Relaxed point defects in Hf3Lu4O12 (P-1)

Each is one defect in a periodic cell, named by the atoms that it adds and removes. Nearby atoms may have rearranged, and its site needn't be the most stable one. Unless it was free, the lattice is the bulk crystal's, which may come from another functional.

One O vacancy (Hf12Lu16O47, charge +2), loosely relaxed in r2SCAN:
75
Lattice="-7.2556 -1.2633 6.0562 -7.2407 6.3341 -0.0021 -3.1937 -3.9072 -12.0841" pbc="T T T"
Hf -5.804 -1.97 -11.46
O -6.536 -2.492 -9.548
O -9.788 2.317 -9.42
Hf -6.832 -4.523 -9.057
O -8.054 -0.147 -8.76
O -12.14 1.345 -8.628
Lu -5.712 -0.78 -8.256
Lu -11.922 -0.835 -8.215
O -3.842 -2.004 -7.941
O -9.79 -1.965 -7.67
Lu -9.732 -4.136 -7.34
Lu -10.709 2.302 -7.267
O -7.515 -4.1 -7.081
O -8.462 1.844 -7.065
Hf -8.78 -0.326 -6.822
O -13.002 -1.469 -6.452
O -6.95 -1.421 -6.496
O -4.461 0.146 -6.539
O -10.704 0.192 -6.546
O -9.89 3.767 -5.652
O -12.207 2.218 -5.554
O -11.142 -4.052 -5.534
Hf -6.677 -3.192 -5.473
Hf -7.825 3.163 -5.416
O -14.444 0.273 -5.007
O -8.301 0.081 -4.897
Lu -12.195 0.072 -4.831
Lu -5.998 0.109 -4.797
O -5.574 -1.932 -4.194
O -11.892 -1.942 -4.125
O -7.726 -3.59 -3.77
Lu -10.934 3.204 -3.801
Lu -10.059 -3.115 -3.742
O -8.568 2.6 -3.543
O -10.794 1.017 -3.411
O -4.559 1.055 -3.432
Hf -15.068 0.591 -3.129
Hf -8.861 0.558 -2.964
Hf -2.625 0.591 -3.025
O -6.892 0.118 -2.591
O -13.163 0.196 -2.589
O -9.169 -1.477 -2.475
O -2.873 -1.468 -2.492
Lu -6.663 -2.043 -2.226
Lu -7.71 4.272 -2.208
O -12.054 3.089 -1.877
O -5.824 3.104 -1.87
Lu -11.702 1.055 -1.166
Lu -5.465 1.065 -1.178
O -3.184 0.918 -1.066
O -9.449 0.906 -1.026
Hf -9.884 -2.016 -0.59
Hf -10.861 4.347 -0.601
O -7.792 -2.734 -0.503
O -5.441 -1.076 -0.493
O -6.433 5.292 -0.488
O -8.778 3.717 -0.391
O -13.301 0.953 0.506
O -7.039 1.01 0.521
O -10.925 2.585 0.469
O -4.675 2.572 0.458
Hf -8.836 1.942 0.656
O -9.27 -1.042 1.083
O -10.253 5.419 1.082
Lu -7.012 -1.143 1.183
Lu -7.996 5.234 1.218
O -13.925 3.139 1.868
O -7.634 3.194 1.951
Lu -12.034 1.977 2.23
Lu -5.767 1.988 2.241
O -9.544 1.371 2.549
O -5.598 -0.208 2.603
O -7.92 -1.143 3.413
O -11.151 3.659 3.57
Hf -11.895 3.068 5.43

One O vacancy (Hf12Lu16O47, charge +1, atomic moments summing to 0.5 μB), loosely relaxed in r2SCAN:
75
Lattice="-7.2556 -1.2633 6.0562 -7.2407 6.3341 -0.0021 -3.1937 -3.9072 -12.0841" pbc="T T T"
Hf -5.807 -1.961 -11.46
O -6.535 -2.494 -9.557
O -9.78 2.314 -9.45
O -8.066 -0.189 -8.693
O -12.129 1.333 -8.646
Lu -5.693 -0.799 -8.258
Lu -11.902 -0.848 -8.226
O -3.806 -1.997 -7.961
O -9.886 -1.96 -7.78
Lu -9.699 -4.084 -7.281
Lu -10.721 2.301 -7.267
O -7.466 -4.12 -7.104
O -8.479 1.856 -7.067
Hf -8.799 -0.432 -6.767
O -13.01 -1.459 -6.466
O -6.899 -1.407 -6.484
O -4.435 0.149 -6.541
O -10.705 0.186 -6.53
O -12.267 2.229 -5.551
O -9.902 3.756 -5.649
O -11.198 -4.09 -5.536
Hf -6.781 -3.175 -5.43
Hf -7.841 3.124 -5.41
O -14.476 0.241 -4.98
O -8.237 0.244 -4.917
Lu -12.219 0.083 -4.832
Lu -5.981 0.115 -4.811
O -5.609 -1.927 -4.18
O -11.888 -1.945 -4.143
Lu -9.998 -3.107 -3.827
Lu -10.97 3.206 -3.817
O -14.858 2.661 -3.596
O -8.58 2.628 -3.52
O -10.793 1.019 -3.424
O -4.556 1.065 -3.434
Hf -15.072 0.576 -3.077
Hf -8.849 0.574 -2.979
Hf -2.615 0.596 -3.026
O -6.89 0.124 -2.586
O -13.148 0.155 -2.583
O -9.139 -1.468 -2.487
O -2.885 -1.455 -2.504
Lu -6.672 -2.051 -2.207
Lu -7.704 4.299 -2.208
O -12.048 3.087 -1.873
O -5.829 3.107 -1.872
Lu -11.696 1.048 -1.174
Lu -5.465 1.067 -1.182
O -3.197 0.923 -1.07
O -9.444 0.919 -1.038
Hf -9.872 -2.035 -0.61
Hf -10.861 4.351 -0.61
O -7.795 -2.75 -0.482
O -5.441 -1.076 -0.483
O -6.432 5.302 -0.495
O -8.784 3.723 -0.411
O -4.683 2.578 0.448
O -13.284 0.97 0.497
O -7.044 1.001 0.515
O -10.92 2.589 0.465
Hf -8.835 1.951 0.645
O -9.267 -1.057 1.084
O -10.259 5.405 1.075
Lu -7.012 -1.147 1.195
Lu -8 5.241 1.211
O -13.928 3.136 1.872
O -7.638 3.196 1.916
Lu -12.033 1.983 2.225
Lu -5.773 1.987 2.231
O -9.548 1.377 2.533
O -5.592 -0.206 2.607
Hf -3.637 -0.625 3.025
O -7.914 -1.111 3.439
O -11.163 3.658 3.557
Hf -11.898 3.078 5.43

One Lu vacancy (Hf12Lu15O48, charge -3), loosely relaxed in r2SCAN:
75
Lattice="-7.2556 -1.2633 6.0562 -7.2407 6.3341 -0.0021 -3.1937 -3.9072 -12.0841" pbc="T T T"
O -4.144 -2.974 -11.777
Hf -5.789 -1.94 -11.435
O -6.575 -2.533 -9.56
O -9.742 1.961 -9.409
O -12.16 1.347 -8.634
O -8.063 -0.294 -8.505
Lu -11.881 -0.821 -8.252
Lu -5.633 -0.847 -8.279
O -10.063 -2.041 -7.927
O -3.867 -2.014 -7.802
Lu -10.64 2.3 -7.341
O -7.426 -4.279 -7.082
Lu -9.71 -4.042 -7.114
O -8.374 2.191 -7.117
O -13.033 -1.46 -6.563
Hf -8.827 -0.836 -6.621
O -10.64 0.146 -6.545
O -6.73 -1.4 -6.444
O -8.852 -2.575 -5.638
O -12.262 2.23 -5.555
O -9.864 3.753 -5.57
Hf -6.859 -3.192 -5.389
Hf -7.829 3.154 -5.399
O -14.464 0.181 -4.965
O -8.236 0.296 -4.98
Lu -5.978 0.115 -4.867
Lu -12.217 0.076 -4.848
O -12.076 -1.927 -4.203
O -5.622 -1.901 -4.143
Lu -11.036 3.202 -3.851
O -4.546 1.072 -3.478
O -14.567 2.524 -3.484
O -8.521 2.639 -3.487
O -10.785 1.025 -3.45
Hf -15.068 0.581 -3.009
Hf -8.834 0.566 -3.005
O -13.1 0.088 -2.568
O -6.857 0.172 -2.65
O -2.897 -1.441 -2.532
O -9.006 -1.355 -2.328
Lu -6.754 -2.051 -2.213
Lu -7.694 4.33 -2.203
O -12.043 3.104 -1.856
O -5.833 3.113 -1.88
Lu -11.695 1.054 -1.204
Lu -5.481 1.079 -1.199
O -3.288 0.914 -1.107
O -9.435 1.084 -1.101
Hf -9.884 -2.093 -0.669
Hf -10.878 4.377 -0.631
O -5.466 -1.056 -0.499
O -11.622 -1.041 -0.467
O -6.433 5.292 -0.493
O -7.761 -2.691 -0.393
O -8.803 3.77 -0.43
O -4.708 2.603 0.438
O -13.253 0.998 0.509
O -7.064 1.011 0.492
O -10.927 2.613 0.465
Hf -8.851 1.992 0.628
O -9.281 -1.022 1.072
O -10.325 5.336 1.096
Lu -7.043 -1.125 1.208
Lu -8.005 5.306 1.236
O -13.881 3.181 1.903
O -7.661 3.2 1.858
Lu -12.022 1.98 2.218
Lu -5.77 2.014 2.24
O -9.575 1.399 2.511
O -5.607 -0.175 2.604
Hf -9.868 -0.656 3.025
Hf -3.673 -0.642 3.039
O -7.919 -1.092 3.44
O -11.191 3.643 3.51
Hf -11.877 3.11 5.429

One Lu vacancy (Hf12Lu15O48, charge -2, atomic moments summing to 0.9 μB), loosely relaxed in r2SCAN:
75
Lattice="-7.2556 -1.2633 6.0562 -7.2407 6.3341 -0.0021 -3.1937 -3.9072 -12.0841" pbc="T T T"
O -4.142 -2.966 -11.767
Hf -5.819 -1.967 -11.448
O -6.57 -2.523 -9.554
O -9.752 1.98 -9.409
O -12.153 1.347 -8.635
O -8.07 -0.284 -8.505
Lu -5.675 -0.831 -8.273
Lu -11.889 -0.831 -8.248
O -10.065 -2.04 -7.921
O -3.863 -2.002 -7.851
Lu -10.635 2.278 -7.335
O -7.424 -4.282 -7.079
Lu -9.701 -4.044 -7.127
O -8.379 2.191 -7.122
Hf -8.831 -0.841 -6.617
O -13.019 -1.462 -6.519
O -10.643 0.146 -6.541
O -4.373 0.199 -6.535
O -6.729 -1.409 -6.448
O -8.854 -2.581 -5.633
O -12.26 2.222 -5.555
O -9.894 3.766 -5.613
Hf -6.871 -3.198 -5.384
Hf -7.824 3.155 -5.407
O -14.457 0.183 -4.959
O -8.236 0.293 -4.983
Lu -12.213 0.098 -4.851
Lu -5.979 0.113 -4.858
O -12.051 -1.939 -4.2
O -5.625 -1.911 -4.151
Lu -11.031 3.208 -3.848
O -10.787 1.024 -3.451
O -4.546 1.069 -3.477
O -14.579 2.523 -3.475
O -8.54 2.649 -3.506
Hf -15.056 0.586 -3.006
Hf -8.834 0.577 -3.011
O -13.096 0.083 -2.578
O -6.862 0.172 -2.65
O -2.897 -1.441 -2.535
O -9.007 -1.361 -2.338
Lu -6.742 -2.049 -2.214
Lu -7.695 4.329 -2.205
O -12.042 3.099 -1.86
O -5.831 3.115 -1.877
Lu -11.69 1.056 -1.199
Lu -5.487 1.077 -1.2
O -3.283 0.914 -1.103
O -9.435 1.071 -1.101
Hf -9.85 -2.051 -0.653
Hf -10.877 4.376 -0.633
O -5.464 -1.057 -0.498
O -6.434 5.296 -0.486
O -7.762 -2.684 -0.394
O -8.802 3.767 -0.426
O -4.708 2.6 0.441
O -13.256 0.993 0.503
O -7.06 1.012 0.496
O -10.926 2.611 0.462
Hf -8.849 1.987 0.629
O -9.275 -1.011 1.069
O -10.32 5.35 1.094
Lu -7.03 -1.123 1.213
Lu -8.011 5.293 1.226
O -13.882 3.176 1.902
O -7.662 3.204 1.868
Lu -12.021 1.979 2.219
Lu -5.78 2.011 2.243
O -9.574 1.398 2.515
O -5.602 -0.176 2.615
Hf -9.866 -0.654 3.024
Hf -10.909 5.686 3.04
O -7.918 -1.093 3.445
O -11.175 3.635 3.524
Hf -11.884 3.113 5.433

One Hf vacancy (Hf11Lu16O48, charge -4), loosely relaxed in r2SCAN:
75
Lattice="-7.2556 -1.2633 6.0562 -7.2407 6.3341 -0.0021 -3.1937 -3.9072 -12.0841" pbc="T T T"
O -4.032 -2.911 -11.572
Hf -5.788 -1.902 -11.438
O -6.596 -2.499 -9.612
O -9.75 2.184 -9.524
Hf -7.816 1.794 -9.073
O -12.13 1.321 -8.656
O -8.146 -0.239 -8.536
Lu -11.89 -0.813 -8.229
Lu -5.577 -0.832 -8.178
O -4.02 -2.236 -8.109
O -10.052 -2.06 -7.916
Lu -9.704 -4.096 -7.21
O -8.334 2.216 -7.183
Lu -10.623 2.346 -7.198
O -7.451 -4.219 -7.115
Hf -8.838 -0.809 -6.636
O -4.639 0.207 -6.571
O -6.819 -1.491 -6.506
O -12.998 -1.389 -6.462
O -10.632 0.147 -6.527
O -8.945 -2.594 -5.606
O -12.307 2.201 -5.549
O -9.865 3.515 -5.538
Hf -6.852 -3.214 -5.398
Hf -7.859 3.24 -5.438
O -8.198 0.324 -5.058
O -14.47 0.265 -4.995
Lu -5.951 0.123 -4.905
Lu -12.217 0.105 -4.818
O -11.856 -1.937 -4.174
O -5.687 -1.942 -4.16
Lu -11.031 3.226 -3.841
Lu -9.993 -3.142 -3.716
O -10.772 1.045 -3.473
O -14.798 2.567 -3.523
O -8.464 2.638 -3.465
O -4.545 1.026 -3.449
Hf -8.819 0.557 -3.037
O -8.952 -1.439 -2.89
O -13.105 0.116 -2.684
O -6.875 0.175 -2.551
O -2.928 -1.423 -2.52
Lu -6.832 -2.031 -2.206
Lu -7.706 4.261 -2.182
O -12.069 3.049 -1.839
O -5.794 3.111 -1.844
Lu -11.67 0.956 -1.181
Lu -5.427 1.067 -1.203
O -9.423 1.03 -1.146
O -3.173 1.052 -1.078
Hf -10.865 4.239 -0.638
O -5.367 -1.037 -0.498
O -6.437 5.285 -0.453
O -7.631 -2.649 -0.351
O -8.807 3.688 -0.413
O -6.919 1.07 0.46
O -10.896 2.49 0.479
O -4.66 2.661 0.476
O -13.265 1.03 0.567
Hf -8.87 1.708 0.705
Lu -7.002 -1.126 1.132
O -10.312 5.309 1.08
O -9.042 -0.37 1.183
Lu -8.052 5.179 1.21
O -7.69 3.121 1.89
O -13.87 3.228 1.973
Lu -12.056 1.975 2.229
Lu -5.771 1.987 2.215
O -5.609 -0.191 2.625
O -9.704 1.506 2.706
Hf -9.839 -0.592 3.032
Hf -3.636 -0.627 3.02
O -7.954 -1.153 3.549
O -11.215 3.697 3.545
Hf -11.88 3.133 5.428

One Hf vacancy (Hf11Lu16O48, charge -3, atomic moments summing to 0.9 μB), loosely relaxed in r2SCAN:
75
Lattice="-7.2556 -1.2633 6.0562 -7.2407 6.3341 -0.0021 -3.1937 -3.9072 -12.0841" pbc="T T T"
O -4.026 -2.904 -11.567
Hf -5.789 -1.908 -11.45
O -6.576 -2.5 -9.6
O -9.776 2.228 -9.488
Hf -7.827 1.809 -9.076
O -12.128 1.352 -8.641
O -8.132 -0.24 -8.539
Lu -11.9 -0.808 -8.23
Lu -5.67 -0.811 -8.218
O -4.016 -2.157 -8.019
O -10.052 -2.052 -7.912
Lu -9.71 -4.096 -7.217
O -8.344 2.194 -7.177
Lu -10.618 2.323 -7.186
O -7.457 -4.218 -7.115
Hf -8.844 -0.812 -6.637
O -4.644 0.189 -6.582
O -6.822 -1.487 -6.495
O -12.992 -1.389 -6.452
O -10.634 0.153 -6.523
O -8.948 -2.593 -5.6
O -12.303 2.204 -5.548
O -9.861 3.523 -5.547
Hf -6.858 -3.225 -5.4
Hf -7.846 3.22 -5.444
O -8.204 0.321 -5.051
O -14.473 0.273 -4.989
Lu -5.985 0.104 -4.859
Lu -12.218 0.105 -4.815
O -11.864 -1.943 -4.151
O -5.685 -1.947 -4.159
Lu -11.033 3.232 -3.842
Lu -9.986 -3.113 -3.726
O -10.777 1.046 -3.466
O -4.54 1.018 -3.461
O -14.8 2.571 -3.519
O -8.465 2.634 -3.484
Hf -8.821 0.564 -3.035
O -8.953 -1.439 -2.877
O -13.116 0.121 -2.664
O -6.869 0.175 -2.572
O -2.932 -1.424 -2.527
Lu -6.826 -2.034 -2.198
Lu -7.691 4.253 -2.188
O -12.06 3.045 -1.851
O -5.783 3.109 -1.849
Lu -11.65 0.989 -1.203
Lu -5.426 1.063 -1.202
O -9.422 1.026 -1.148
O -3.17 1.04 -1.08
Hf -10.855 4.25 -0.636
O -5.375 -1.047 -0.506
O -6.433 5.284 -0.453
O -7.639 -2.666 -0.354
O -8.803 3.693 -0.421
O -13.24 0.991 0.528
O -6.92 1.064 0.46
O -10.894 2.491 0.467
O -4.655 2.656 0.477
Hf -8.863 1.709 0.706
Lu -7.006 -1.133 1.138
O -10.306 5.311 1.082
O -9.048 -0.371 1.175
Lu -8.048 5.183 1.203
O -7.694 3.128 1.894
O -13.853 3.196 1.946
Lu -12.029 1.967 2.231
Lu -5.781 1.989 2.209
O -5.608 -0.187 2.618
O -9.701 1.504 2.702
Hf -9.835 -0.602 3.028
Hf -3.644 -0.634 3.019
O -7.94 -1.169 3.52
O -11.199 3.693 3.548
Hf -11.878 3.13 5.431

One interstitial O atom (Hf12Lu16O49, charge -1, atomic moments summing to 0.9 μB), loosely relaxed in r2SCAN:
77
Lattice="-7.2556 -1.2633 6.0562 -7.2407 6.3341 -0.0021 -3.1937 -3.9072 -12.0841" pbc="T T T"
Hf -5.798 -1.944 -11.507
O -6.519 -2.502 -9.593
O -9.805 2.224 -9.454
Hf -7.837 1.811 -9.069
Hf -6.824 -4.523 -9.04
O -8.073 -0.25 -8.561
O -12.131 1.328 -8.625
Lu -11.908 -0.866 -8.254
Lu -5.675 -0.809 -8.273
O -10.02 -2.025 -7.914
O -3.796 -2.019 -7.847
Lu -9.75 -4.081 -7.265
Lu -10.657 2.241 -7.242
O -7.502 -4.226 -7.118
O -8.366 2.096 -7.13
Hf -8.8 -0.774 -6.645
O -6.749 -1.486 -6.501
O -12.996 -1.412 -6.464
O -10.622 0.141 -6.517
O -8.939 -2.533 -5.571
O -12.305 2.244 -5.563
O -9.834 3.572 -5.622
O -11.258 -4.155 -5.522
Hf -6.915 -3.25 -5.39
Hf -7.77 3.094 -5.387
O -14.476 0.312 -4.987
O -8.173 0.253 -4.985
Lu -12.208 0.108 -4.833
Lu -5.851 0.057 -4.823
O -3.634 -0.785 -4.581
O -11.862 -1.953 -4.155
O -5.876 -2.011 -4.101
Lu -11.13 3.337 -3.876
Lu -9.997 -3.142 -3.756
O -10.778 1.1 -3.495
O -14.92 2.586 -3.469
O -8.417 2.599 -3.509
O -4.632 1.172 -3.347
Hf -2.682 0.531 -3.182
Hf -8.831 0.586 -3.03
O -13.121 0.128 -2.656
O -6.897 0.119 -2.554
O -2.798 -1.532 -2.399
O -9.156 -1.443 -2.432
Lu -7.707 4.275 -2.19
Lu -6.811 -2.038 -2.14
O -12.103 3.119 -1.877
O -5.81 3.15 -1.837
Lu -11.68 1.089 -1.263
O -9.444 1.122 -1.184
Lu -5.438 1.091 -1.197
O -3.178 0.948 -1.128
O -11.685 -1.014 -0.625
Hf -10.86 4.289 -0.573
O -5.426 -1.068 -0.477
O -6.453 5.316 -0.489
Hf -9.932 -2.101 -0.416
O -8.769 3.697 -0.378
O -7.868 -2.654 -0.321
O -13.221 0.95 0.497
O -6.935 1.063 0.495
O -10.92 2.533 0.451
O -4.65 2.644 0.456
Hf -8.839 1.774 0.654
O -9.082 -0.496 0.886
O -10.294 5.349 1.094
Lu -6.961 -1.1 1.201
Lu -8.036 5.2 1.202
O -13.867 3.174 1.886
O -7.67 3.157 1.892
Lu -12.017 2.016 2.242
Lu -5.767 2.012 2.21
O -5.584 -0.17 2.621
O -9.619 1.395 2.574
O -7.968 -1.137 3.363
O -11.16 3.671 3.544
Hf -11.886 3.147 5.428

One interstitial Lu atom (Hf12Lu17O48, charge +3), loosely relaxed in r2SCAN:
77
Lattice="-7.2556 -1.2633 6.0562 -7.2407 6.3341 -0.0021 -3.1937 -3.9072 -12.0841" pbc="T T T"
O -4.053 -2.887 -11.565
Hf -5.816 -1.854 -11.512
O -6.573 -2.495 -9.67
O -9.741 2.184 -9.514
O -12.119 1.314 -8.681
Lu -5.872 -0.808 -8.459
O -8.092 -0.211 -8.48
Lu -11.93 -0.867 -8.264
O -3.939 -2.15 -7.987
O -10.044 -2.059 -7.91
Lu -10.585 2.098 -7.438
Lu -9.794 -4.124 -7.268
O -14.819 1.753 -7.131
O -8.416 2.325 -7.104
Hf -8.834 -0.951 -6.652
O -6.768 -1.772 -6.619
O -10.581 0.119 -6.525
O -4.422 0.124 -6.456
O -13.022 -1.291 -6.442
Lu -4.714 -1.966 -6.041
O -8.903 -2.74 -5.597
O -12.247 2.281 -5.625
O -2.658 -2.161 -5.464
Hf -7.081 -3.693 -5.405
Hf -7.832 3.356 -5.43
O -8.249 0.079 -4.979
O -14.418 0.531 -4.959
Lu -12.146 0.118 -4.859
Lu -6.082 0.31 -4.643
O -11.868 -1.913 -4.165
O -5.478 -1.772 -4.091
Lu -10.079 -3.182 -3.804
O -8.573 2.617 -3.602
Lu -10.792 3.212 -3.622
O -10.795 1.052 -3.41
O -4.546 1.093 -3.401
O -14.783 2.619 -3.409
Hf -8.871 0.528 -3.098
Hf -15.05 0.616 -2.929
O -9.136 -1.477 -2.621
O -13.126 0.089 -2.618
O -6.925 0.223 -2.567
O -2.852 -1.434 -2.411
Lu -6.602 -2.009 -2.223
Lu -7.675 4.269 -2.176
O -12.055 3.055 -1.861
O -5.765 3.18 -1.872
Lu -11.774 1.024 -1.168
Lu -5.443 1.142 -1.164
O -9.504 0.61 -1.069
O -3.19 1.045 -1.077
Hf -9.601 -1.502 -0.625
Hf -10.85 4.259 -0.572
O -5.373 -1.042 -0.516
O -8.803 3.536 -0.473
O -6.504 5.274 -0.472
O -7.779 -2.453 -0.429
O -10.899 2.434 0.415
O -13.34 1.024 0.496
O -6.968 1.039 0.475
O -4.67 2.777 0.475
Hf -8.85 1.785 0.695
O -9.106 -0.616 1.102
O -10.282 5.267 1.077
Lu -6.89 -1.067 1.241
Lu -8.03 5.171 1.166
O -7.708 3.134 1.873
O -13.879 3.201 1.882
Lu -11.992 2.009 2.236
Lu -5.798 2.043 2.178
O -5.563 -0.123 2.638
O -9.603 1.407 2.615
Hf -10.872 5.678 2.963
Hf -9.855 -0.628 3.094
O -7.924 -1.163 3.42
O -11.123 3.642 3.441
Hf -11.878 3.263 5.361

One interstitial Lu atom (Hf12Lu17O48, charge +2, atomic moments summing to 0.8 μB), loosely relaxed in r2SCAN:
77
Lattice="-7.2556 -1.2633 6.0562 -7.2407 6.3341 -0.0021 -3.1937 -3.9072 -12.0841" pbc="T T T"
O -4.05 -2.887 -11.577
Hf -5.813 -1.864 -11.502
O -6.574 -2.488 -9.654
O -9.749 2.206 -9.518
O -12.109 1.319 -8.676
O -8.1 -0.199 -8.527
Lu -5.864 -0.763 -8.442
Lu -11.917 -0.862 -8.266
O -3.919 -2.132 -7.988
O -10.028 -2.056 -7.926
Lu -10.567 2.116 -7.407
Lu -9.757 -4.109 -7.255
O -14.763 1.858 -7.142
O -8.388 2.289 -7.119
Hf -8.826 -0.917 -6.658
O -6.791 -1.652 -6.598
O -13.014 -1.318 -6.454
O -10.591 0.112 -6.55
O -4.513 0.156 -6.496
Lu -4.714 -1.965 -6.04
O -8.922 -2.692 -5.602
O -12.156 2.249 -5.586
O -9.876 4.051 -5.488
Hf -7.018 -3.577 -5.413
Hf -7.84 3.322 -5.425
O -8.276 0.115 -4.964
O -14.416 0.517 -4.99
Lu -12.158 0.127 -4.864
Lu -6.098 0.293 -4.674
O -11.872 -1.916 -4.168
O -5.501 -1.791 -4.09
Lu -10.068 -3.171 -3.814
O -8.566 2.604 -3.555
Lu -10.802 3.168 -3.64
O -10.794 1.018 -3.381
O -4.557 1.089 -3.406
O -14.778 2.633 -3.419
Hf -8.869 0.513 -3.049
Hf -15.053 0.627 -2.979
Hf -2.606 0.627 -2.967
O -9.141 -1.492 -2.609
O -13.128 0.123 -2.646
O -6.917 0.201 -2.565
O -2.851 -1.44 -2.427
Lu -6.613 -2.02 -2.211
Lu -7.679 4.281 -2.177
O -12.05 3.058 -1.858
O -5.772 3.174 -1.866
Lu -11.764 1.014 -1.163
Lu -5.45 1.133 -1.171
O -3.204 1.032 -1.07
O -9.506 0.623 -1.038
Hf -9.665 -1.619 -0.614
Hf -10.853 4.271 -0.582
O -5.375 -1.041 -0.505
O -8.8 3.551 -0.467
O -6.484 5.286 -0.475
O -7.759 -2.502 -0.424
O -10.907 2.461 0.426
O -13.33 1.031 0.522
O -6.988 1.027 0.476
O -4.672 2.763 0.468
Hf -8.86 1.799 0.674
O -9.161 -0.723 1.114
O -10.268 5.281 1.071
Lu -6.926 -1.084 1.228
Lu -8.022 5.18 1.172
O -7.7 3.14 1.866
O -13.894 3.198 1.899
Lu -12.005 2.005 2.238
Lu -5.794 2.032 2.178
O -5.563 -0.145 2.615
O -9.594 1.399 2.595
Hf -10.866 5.687 2.967
O -7.924 -1.139 3.443
O -11.131 3.649 3.459
Hf -11.868 3.252 5.381

One interstitial Hf atom (Hf13Lu16O48, charge +4), loosely relaxed in r2SCAN:
77
Lattice="-7.2556 -1.2633 6.0562 -7.2407 6.3341 -0.0021 -3.1937 -3.9072 -12.0841" pbc="T T T"
O -4.048 -2.891 -11.547
Hf -5.821 -1.872 -11.505
O -6.576 -2.51 -9.657
O -9.734 2.196 -9.496
O -12.118 1.304 -8.669
Lu -5.901 -0.823 -8.46
O -8.092 -0.224 -8.441
Lu -11.947 -0.882 -8.256
O -4.003 -2.166 -7.904
O -10.049 -2.065 -7.888
Lu -10.579 2.07 -7.434
Lu -9.801 -4.136 -7.261
O -14.826 1.734 -7.125
O -8.419 2.321 -7.091
O -6.674 -1.807 -6.569
Hf -8.859 -0.952 -6.637
O -10.583 0.113 -6.495
O -13.018 -1.306 -6.42
O -4.446 0.032 -6.398
Hf -4.715 -1.979 -6.02
O -12.233 2.348 -5.653
O -8.89 -2.747 -5.576
O -2.746 -2.178 -5.489
Hf -7.1 -3.729 -5.405
Hf -7.81 3.332 -5.42
O -8.237 0.053 -4.969
O -14.405 0.521 -4.945
Lu -12.148 0.098 -4.836
Lu -6.082 0.325 -4.619
O -11.871 -1.922 -4.137
O -5.378 -1.752 -4.134
Lu -10.096 -3.19 -3.792
O -8.565 2.6 -3.612
Lu -10.753 3.201 -3.594
O -10.79 1.042 -3.409
O -4.548 1.093 -3.382
O -14.742 2.611 -3.4
Hf -8.87 0.497 -3.093
Hf -15.04 0.618 -2.911
Hf -2.6 0.627 -2.946
O -9.161 -1.499 -2.612
O -13.123 0.073 -2.596
O -6.926 0.187 -2.557
O -2.838 -1.446 -2.398
Lu -6.581 -2.026 -2.212
Lu -7.667 4.262 -2.165
O -12.047 3.037 -1.865
O -5.761 3.171 -1.862
Lu -11.772 1.019 -1.162
Lu -5.445 1.132 -1.155
O -9.521 0.581 -1.061
O -3.193 1.025 -1.06
Hf -9.59 -1.507 -0.611
Hf -10.843 4.252 -0.557
O -5.376 -1.064 -0.509
O -8.799 3.52 -0.466
O -6.503 5.265 -0.459
O -7.793 -2.475 -0.429
O -10.901 2.423 0.417
O -13.335 1.012 0.492
O -6.972 1.024 0.484
O -4.67 2.764 0.49
Hf -8.846 1.781 0.702
O -9.11 -0.642 1.116
O -10.274 5.258 1.087
Lu -8.023 5.159 1.18
Lu -6.888 -1.078 1.258
O -7.711 3.121 1.887
O -13.874 3.187 1.883
Lu -5.805 2.029 2.188
Lu -11.977 2.007 2.252
O -5.563 -0.133 2.649
O -9.605 1.394 2.618
Hf -10.873 5.662 2.967
O -7.923 -1.172 3.428
O -11.108 3.626 3.457
Hf -11.882 3.244 5.372

One interstitial Hf atom (Hf13Lu16O48, charge +3, atomic moments summing to 0.8 μB), loosely relaxed in r2SCAN:
77
Lattice="-7.2556 -1.2633 6.0562 -7.2407 6.3341 -0.0021 -3.1937 -3.9072 -12.0841" pbc="T T T"
O -4.052 -2.89 -11.557
Hf -5.823 -1.875 -11.496
O -6.582 -2.499 -9.645
O -9.742 2.218 -9.499
O -12.105 1.301 -8.664
O -8.101 -0.207 -8.484
Lu -5.896 -0.78 -8.438
Lu -11.926 -0.883 -8.256
O -4.021 -2.177 -7.922
O -10.028 -2.067 -7.902
Lu -10.563 2.081 -7.402
Lu -9.772 -4.125 -7.248
O -14.777 1.819 -7.134
O -8.39 2.303 -7.108
O -6.725 -1.705 -6.562
Hf -8.837 -0.938 -6.641
O -10.583 0.099 -6.518
O -4.539 0.085 -6.451
O -13.012 -1.321 -6.43
Hf -4.71 -1.975 -6.023
O -8.904 -2.724 -5.574
O -12.144 2.298 -5.611
O -9.935 4.053 -5.504
Hf -7.029 -3.628 -5.42
Hf -7.825 3.317 -5.417
O -8.265 0.072 -4.951
O -14.403 0.528 -4.975
Lu -12.151 0.113 -4.847
Lu -6.097 0.312 -4.651
O -11.882 -1.921 -4.141
O -5.379 -1.756 -4.128
Lu -10.101 -3.179 -3.801
O -8.557 2.586 -3.57
Lu -10.762 3.159 -3.618
O -10.789 1.009 -3.379
O -4.559 1.09 -3.389
O -14.729 2.632 -3.419
Hf -8.873 0.479 -3.045
Hf -15.043 0.634 -2.955
Hf -2.607 0.617 -2.946
O -9.182 -1.518 -2.589
O -13.126 0.107 -2.627
O -6.919 0.166 -2.556
O -2.836 -1.456 -2.411
Lu -6.579 -2.034 -2.203
Lu -7.67 4.272 -2.165
O -12.038 3.038 -1.862
O -5.767 3.168 -1.857
Lu -11.766 1.002 -1.155
Lu -5.452 1.126 -1.16
O -3.209 1.017 -1.055
O -9.517 0.582 -1.026
Hf -9.662 -1.61 -0.587
Hf -10.843 4.258 -0.564
O -5.372 -1.062 -0.5
O -8.795 3.529 -0.46
O -6.485 5.276 -0.458
O -7.773 -2.498 -0.43
O -10.906 2.44 0.426
O -13.332 1.025 0.516
O -6.988 1.012 0.484
O -4.675 2.76 0.486
Hf -8.855 1.788 0.69
O -9.157 -0.731 1.13
O -10.26 5.267 1.082
Lu -6.916 -1.091 1.246
Lu -8.016 5.166 1.187
O -7.7 3.125 1.882
O -13.891 3.187 1.899
Lu -5.799 2.017 2.19
Lu -11.993 2.005 2.252
O -5.561 -0.156 2.631
O -9.597 1.387 2.607
Hf -10.864 5.671 2.968
O -7.925 -1.152 3.45
O -11.118 3.634 3.469
Hf -11.87 3.241 5.386
